Relaxed structures from a DFT study of the Si vacancy on Mo/Si-terminated A15 Mo3Si(100)

They can include metastable forms and reference structures, such as a clean host or a free molecule. Learned potentials proposed many of the starting structures, and made any amorphous part.

A slab (Mo96Si31), relaxed in r2SCAN with the first 40 atoms held:
127
Lattice="9.7678 -9.7678 0 9.7678 9.7678 0 0 0 24" pbc="T T F"
Mo 9.768 -7.326 6.5
Mo 4.884 -2.442 6.5
Mo 9.768 -2.442 6.5
Mo 14.652 -2.442 6.5
Mo 4.884 2.442 6.5
Mo 9.768 2.442 6.5
Mo 14.652 2.442 6.5
Mo 9.768 7.326 6.5
Si 7.326 -7.326 7.721
Mo 6.105 -4.884 7.721
Mo 8.547 -4.884 7.721
Mo 10.989 -4.884 7.721
Mo 13.431 -4.884 7.721
Si 2.442 -2.442 7.721
Si 7.326 -2.442 7.721
Si 12.21 -2.442 7.721
Mo 1.221 0 7.721
Mo 3.663 0 7.721
Mo 6.105 0 7.721
Mo 8.547 0 7.721
Mo 10.989 0 7.721
Mo 13.431 0 7.721
Mo 15.873 0 7.721
Mo 18.315 0 7.721
Si 2.442 2.442 7.721
Si 7.326 2.442 7.721
Si 12.21 2.442 7.721
Mo 6.105 4.884 7.721
Mo 8.547 4.884 7.721
Mo 10.989 4.884 7.721
Mo 13.431 4.884 7.721
Si 7.326 7.326 7.721
Mo 9.768 -7.326 8.942
Mo 4.884 -2.442 8.942
Mo 9.768 -2.442 8.942
Mo 14.652 -2.442 8.942
Mo 4.884 2.442 8.942
Mo 9.768 2.442 8.942
Mo 14.652 2.442 8.942
Mo 9.768 7.326 8.942
Mo 7.329 -6.11 10.106
Mo 12.207 -6.11 10.106
Si 4.884 -4.884 10.113
Si 9.768 -4.881 10.111
Mo 7.325 -3.661 10.106
Mo 12.211 -3.66 10.106
Mo 2.433 -1.223 10.115
Mo 7.326 -1.225 10.106
Mo 12.21 -1.225 10.106
Mo 17.103 -1.223 10.115
Si 4.884 0 10.108
Si 9.768 0 10.111
Si 14.652 0 10.108
Mo 2.433 1.223 10.115
Mo 7.326 1.225 10.106
Mo 12.21 1.225 10.106
Mo 17.103 1.223 10.115
Mo 7.325 3.661 10.106
Mo 12.211 3.66 10.106
Si 4.884 4.884 10.113
Si 9.768 4.881 10.111
Mo 7.329 6.109 10.105
Mo 12.207 6.11 10.105
Si 0 0 10.173
Mo 9.768 -7.327 11.451
Mo 4.887 -2.443 11.45
Mo 9.768 -2.446 11.454
Mo 14.649 -2.443 11.45
Mo 4.887 2.443 11.45
Mo 9.768 2.446 11.454
Mo 14.649 2.443 11.45
Mo 9.768 7.327 11.451
Mo 6.097 -4.888 12.521
Mo 8.554 -4.893 12.519
Mo 10.981 -4.893 12.519
Mo 13.438 -4.888 12.521
Si 2.453 -2.437 12.531
Si 7.33 -2.446 12.523
Si 12.206 -2.446 12.523
Si 17.083 -2.437 12.531
Mo 3.677 0 12.512
Mo 6.099 0 12.516
Mo 8.556 0 12.518
Mo 10.98 0 12.519
Mo 13.436 0 12.516
Mo 15.859 0 12.512
Si 2.453 2.437 12.531
Si 7.33 2.445 12.523
Si 12.206 2.446 12.523
Si 17.083 2.437 12.531
Mo 6.097 4.888 12.521
Mo 8.554 4.893 12.519
Mo 10.981 4.893 12.519
Mo 13.438 4.888 12.521
Mo 1.204 0 12.623
Mo 18.331 0 12.623
Mo 9.768 -7.337 13.915
Mo 9.768 7.338 13.915
Mo 9.768 -2.451 13.982
Mo 4.894 -2.441 13.969
Mo 14.641 -2.441 13.97
Mo 4.895 2.441 13.969
Mo 14.641 2.441 13.97
Mo 9.768 2.451 13.982
Mo 7.328 -6.096 14.804
Mo 12.208 -6.096 14.804
Mo 7.333 -3.684 14.802
Mo 12.202 -3.684 14.802
Mo 2.52 -1.209 14.808
Mo 7.328 -1.205 14.796
Mo 12.207 -1.205 14.796
Mo 17.016 -1.209 14.808
Mo 2.52 1.209 14.808
Mo 7.328 1.205 14.796
Mo 12.207 1.205 14.796
Mo 17.016 1.209 14.808
Mo 7.333 3.684 14.802
Mo 12.203 3.684 14.802
Mo 7.328 6.096 14.804
Mo 12.208 6.096 14.804
Si 4.884 -4.884 14.947
Si 9.768 -4.907 14.934
Si 4.894 0 14.946
Si 9.768 0 14.944
Si 14.642 0 14.946
Si 4.884 4.884 14.947
Si 9.768 4.907 14.934

A slab (Mo96Si31), relaxed in r2SCAN with the first 40 atoms held:
127
Lattice="9.7678 -9.7678 0 9.7678 9.7678 0 0 0 24" pbc="T T F"
Mo 9.768 -7.326 6.5
Mo 4.884 -2.442 6.5
Mo 9.768 -2.442 6.5
Mo 14.652 -2.442 6.5
Mo 4.884 2.442 6.5
Mo 9.768 2.442 6.5
Mo 14.652 2.442 6.5
Mo 9.768 7.326 6.5
Si 7.326 -7.326 7.721
Mo 6.105 -4.884 7.721
Mo 8.547 -4.884 7.721
Mo 10.989 -4.884 7.721
Mo 13.431 -4.884 7.721
Si 2.442 -2.442 7.721
Si 7.326 -2.442 7.721
Si 12.21 -2.442 7.721
Mo 1.221 0 7.721
Mo 3.663 0 7.721
Mo 6.105 0 7.721
Mo 8.547 0 7.721
Mo 10.989 0 7.721
Mo 13.431 0 7.721
Mo 15.873 0 7.721
Mo 18.315 0 7.721
Si 2.442 2.442 7.721
Si 7.326 2.442 7.721
Si 12.21 2.442 7.721
Mo 6.105 4.884 7.721
Mo 8.547 4.884 7.721
Mo 10.989 4.884 7.721
Mo 13.431 4.884 7.721
Si 7.326 7.326 7.721
Mo 9.768 -7.326 8.942
Mo 4.884 -2.442 8.942
Mo 9.768 -2.442 8.942
Mo 14.652 -2.442 8.942
Mo 4.884 2.442 8.942
Mo 9.768 2.442 8.942
Mo 14.652 2.442 8.942
Mo 9.768 7.326 8.942
Si 9.765 -9.766 10.13
Mo 7.32 -6.112 10.109
Mo 12.21 -6.108 10.101
Si 9.763 -4.889 10.111
Mo 7.319 -3.66 10.102
Mo 12.209 -3.663 10.124
Mo 2.443 -1.217 10.106
Mo 7.327 -1.226 10.107
Mo 12.207 -1.225 10.109
Mo 17.091 -1.223 10.108
Si 4.89 -0.001 10.11
Si 9.767 -0.001 10.111
Si 14.65 0 10.112
Mo 2.443 1.226 10.124
Mo 7.327 1.227 10.106
Mo 12.208 1.223 10.111
Mo 17.094 1.226 10.112
Mo 7.331 3.66 10.102
Mo 12.21 3.66 10.107
Si 4.889 4.881 10.104
Si 9.772 4.886 10.115
Si 14.648 4.885 10.112
Mo 7.336 6.113 10.104
Mo 12.208 6.114 10.113
Mo 14.645 -2.45 11.45
Mo 4.88 2.45 11.448
Mo 9.77 -7.32 11.456
Mo 9.771 -2.451 11.453
Mo 4.877 -2.431 11.46
Mo 9.776 2.441 11.453
Mo 14.644 2.44 11.456
Mo 9.771 7.339 11.459
Si 12.203 -7.276 12.549
Mo 6.083 -4.875 12.519
Mo 8.536 -4.893 12.513
Mo 10.979 -4.866 12.52
Mo 13.451 -4.874 12.518
Si 2.444 -2.429 12.537
Si 7.32 -2.441 12.518
Si 12.208 -2.445 12.546
Mo 1.214 0.018 12.549
Mo 3.676 0.032 12.52
Mo 6.1 0.005 12.524
Mo 8.557 0.001 12.52
Mo 10.98 -0.017 12.525
Mo 13.43 -0.013 12.529
Mo 15.849 -0.003 12.519
Si 12.208 2.437 12.529
Si 17.081 2.448 12.532
Si 7.338 2.45 12.516
Mo 6.111 4.886 12.505
Mo 8.561 4.892 12.517
Mo 10.987 4.89 12.52
Mo 13.437 4.886 12.521
Si 7.332 7.329 12.516
Mo 18.319 0.007 12.552
Mo 9.8 -7.39 13.977
Mo 9.744 -2.454 13.975
Mo 14.664 -2.459 13.963
Mo 4.869 -2.43 13.984
Mo 4.887 2.45 13.963
Mo 9.776 2.434 13.979
Mo 14.643 2.444 13.976
Mo 9.78 7.364 13.994
Mo 12.208 -3.925 14.696
Mo 7.328 -6.093 14.802
Mo 7.3 -3.658 14.802
Mo 12.202 -1.301 14.801
Mo 7.33 -1.204 14.802
Mo 17.021 -1.22 14.814
Mo 2.47 -1.125 14.819
Mo 7.322 1.216 14.791
Mo 12.209 1.176 14.807
Mo 17.053 1.2 14.818
Mo 2.528 1.267 14.775
Mo 7.333 3.672 14.796
Mo 12.208 3.66 14.8
Mo 7.366 6.11 14.8
Mo 12.189 6.122 14.814
Si 9.7 -4.869 14.897
Si 9.782 -0.015 14.946
Si 4.956 4.901 14.904
Si 9.784 4.879 14.94
Si 14.63 4.888 14.947
Si 4.914 0.018 14.966
Si 14.609 -0.015 14.965
Mo 9.738 -9.734 15.139

A slab (Mo96Si31), relaxed in r2SCAN with the first 40 atoms held:
127
Lattice="9.7678 -9.7678 0 9.7678 9.7678 0 0 0 24" pbc="T T F"
Mo 9.768 -7.326 6.5
Mo 4.884 -2.442 6.5
Mo 9.768 -2.442 6.5
Mo 14.652 -2.442 6.5
Mo 4.884 2.442 6.5
Mo 9.768 2.442 6.5
Mo 14.652 2.442 6.5
Mo 9.768 7.326 6.5
Si 7.326 -7.326 7.721
Mo 6.105 -4.884 7.721
Mo 8.547 -4.884 7.721
Mo 10.989 -4.884 7.721
Mo 13.431 -4.884 7.721
Si 2.442 -2.442 7.721
Si 7.326 -2.442 7.721
Si 12.21 -2.442 7.721
Mo 1.221 0 7.721
Mo 3.663 0 7.721
Mo 6.105 0 7.721
Mo 8.547 0 7.721
Mo 10.989 0 7.721
Mo 13.431 0 7.721
Mo 15.873 0 7.721
Mo 18.315 0 7.721
Si 2.442 2.442 7.721
Si 7.326 2.442 7.721
Si 12.21 2.442 7.721
Mo 6.105 4.884 7.721
Mo 8.547 4.884 7.721
Mo 10.989 4.884 7.721
Mo 13.431 4.884 7.721
Si 7.326 7.326 7.721
Mo 9.768 -7.326 8.942
Mo 4.884 -2.442 8.942
Mo 9.768 -2.442 8.942
Mo 14.652 -2.442 8.942
Mo 4.884 2.442 8.942
Mo 9.768 2.442 8.942
Mo 14.652 2.442 8.942
Mo 9.768 7.326 8.942
Mo 7.336 -6.108 10.116
Mo 12.2 -6.109 10.122
Si 4.886 -4.884 10.111
Mo 7.331 -3.66 10.111
Mo 12.202 -3.663 10.113
Mo 2.434 -1.221 10.113
Mo 7.33 -1.225 10.106
Mo 12.207 -1.226 10.105
Mo 17.099 -1.223 10.111
Si 4.882 0.001 10.113
Si 9.769 0.004 10.112
Si 14.654 0 10.111
Mo 2.432 1.225 10.122
Mo 7.324 1.224 10.107
Mo 12.214 1.225 10.107
Mo 17.104 1.225 10.116
Mo 7.324 3.66 10.107
Mo 12.214 3.659 10.107
Si 4.882 4.883 10.113
Si 9.769 4.88 10.112
Mo 7.33 6.109 10.106
Mo 12.207 6.11 10.105
Si 9.766 -4.874 10.155
Si 9.766 9.758 10.155
Mo 9.776 -7.326 11.406
Mo 9.77 -2.44 11.449
Mo 9.77 7.324 11.449
Mo 4.884 -2.442 11.451
Mo 14.652 -2.442 11.451
Mo 4.881 2.442 11.454
Mo 9.769 2.442 11.452
Mo 14.653 2.442 11.452
Mo 6.098 -4.882 12.517
Mo 13.437 -4.887 12.524
Si 2.45 -2.439 12.527
Si 7.323 -2.442 12.526
Si 12.217 -2.444 12.527
Si 17.09 -2.442 12.526
Mo 3.669 0.003 12.524
Mo 6.098 -0.004 12.519
Mo 8.554 0.001 12.517
Mo 10.984 0.003 12.516
Mo 13.44 0.003 12.518
Mo 15.866 -0.001 12.517
Si 7.324 2.442 12.52
Si 12.214 2.442 12.522
Si 17.067 2.442 12.55
Mo 6.098 4.889 12.519
Mo 8.554 4.884 12.517
Mo 10.984 4.882 12.516
Mo 13.44 4.882 12.517
Mo 8.564 -4.883 12.594
Mo 10.968 -4.895 12.601
Mo 1.2 0.012 12.601
Mo 18.332 0 12.594
Si 2.465 2.442 12.57
Mo 9.742 -7.325 13.805
Mo 9.77 -2.442 13.913
Mo 9.769 7.326 13.913
Mo 4.886 -2.444 13.972
Mo 14.655 -2.44 13.973
Mo 4.892 2.442 13.982
Mo 9.769 2.442 13.975
Mo 14.683 2.442 13.979
Mo 7.324 -6.064 14.838
Mo 7.257 -3.676 14.807
Mo 12.288 -3.657 14.818
Mo 2.52 -1.227 14.818
Mo 7.334 -1.208 14.799
Mo 12.204 -1.206 14.795
Mo 17.025 -1.207 14.807
Mo 7.328 1.21 14.797
Mo 12.22 1.209 14.795
Mo 17.093 1.181 14.838
Mo 7.329 3.674 14.798
Mo 12.22 3.676 14.795
Mo 7.334 6.093 14.799
Mo 12.204 6.091 14.795
Mo 12.203 -6.039 14.853
Si 4.9 -4.899 14.949
Si 4.879 0.015 14.947
Si 9.771 -0.01 14.935
Si 14.668 0.016 14.949
Mo 2.436 1.156 14.853
Si 4.879 4.87 14.947
Si 9.772 4.895 14.935
Si 10.318 -7.325 16.115
